Relaxed surfaces of Th2CI3 (Ibam)

Miller indices refer to the conventional cell with roughly a = 15.0 Å, b = 7.7 Å, c = 6.7 Å. A slab's termination, or an adsorbate's site, needn't be the most stable one. Unless it was free, the lattice is the bulk crystal's, which may come from another functional.

A (110) slab (4 C, 12 I and 8 Th atoms), relaxed in r2SCAN with the first 6 atoms held:
24
Lattice="6.7442 0 0 3.3721 8.3152 0 0 0 29.5245" pbc="T T F"
Th 6.744 7.921 12.941
I 3.372 6.426 13.919
I 1.686 1.877 14.762
I 5.058 1.877 14.762
I 6.744 5.643 15.606
Th 3.372 4.147 16.583
I 5.36 6.57 8.024
I 6.661 1.585 8.587
Th 3.365 0.651 9.693
Th 3.32 7.026 10.558
I 3.893 3.596 10.815
C 1.726 0.201 11.34
I 7.266 5.179 11.349
C 4.985 0.23 11.371
Th 6.701 1.824 11.805
Th 6.788 1.93 17.72
C 1.76 3.524 18.153
C 5.019 3.553 18.185
I 2.85 6.889 18.176
I 2.851 0.158 18.71
Th 6.796 5.043 18.967
Th 3.379 3.102 19.831
I 6.827 2.169 20.938
I 4.757 5.499 21.5

A (110) slab (4 C, 12 I and 8 Th atoms), relaxed in r2SCAN with the first 7 atoms held:
24
Lattice="6.7442 0 0 3.3721 8.3152 0 0 0 28.6812" pbc="T T F"
Th 6.744 1.6 11.865
Th 6.744 7.921 12.941
I 3.372 6.426 13.919
I 1.686 1.877 14.762
I 5.058 1.877 14.762
I 6.744 5.643 15.606
Th 3.372 4.147 16.583
I 5.062 6.588 8.033
I 8.426 6.588 8.033
I 6.744 2.104 8.737
Th 3.372 0.425 9.62
Th 3.372 6.708 10.663
I 3.372 3.294 11.091
C 1.706 0.024 11.31
C 5.038 0.024 11.31
I 6.744 5.055 11.608
Th 6.744 1.79 17.794
C 1.642 3.417 18.075
C 5.102 3.417 18.075
Th 6.744 4.995 18.784
I 3.372 0.125 18.87
I 3.372 6.388 18.946
Th 3.372 3.224 19.722
I 6.744 2.567 21.063

A (100) slab (4 C, 12 I and 8 Th atoms), relaxed in r2SCAN with the first 8 atoms held:
24
Lattice="6.7442 0 0 0 7.9009 0 0 0 28.7629" pbc="T T F"
Th 3.372 1.269 11.856
Th 0 6.632 11.856
I 0 1.419 13.636
I 3.372 6.482 13.636
I 3.372 2.531 15.127
I 0 5.37 15.127
Th 0 2.681 16.907
Th 3.372 5.22 16.907
I 3.372 1.389 7.695
I 0 6.512 7.695
Th 0 1.181 9.554
Th 3.372 6.72 9.554
C 1.686 0 10.726
C 5.058 0 10.726
I 1.686 3.95 10.665
I 5.058 3.95 10.665
C 1.686 3.95 18.037
C 5.058 3.95 18.037
I 1.686 0 18.098
I 5.058 0 18.098
Th 3.372 2.769 19.209
Th 0 5.132 19.209
I 0 2.562 21.068
I 3.372 5.339 21.068
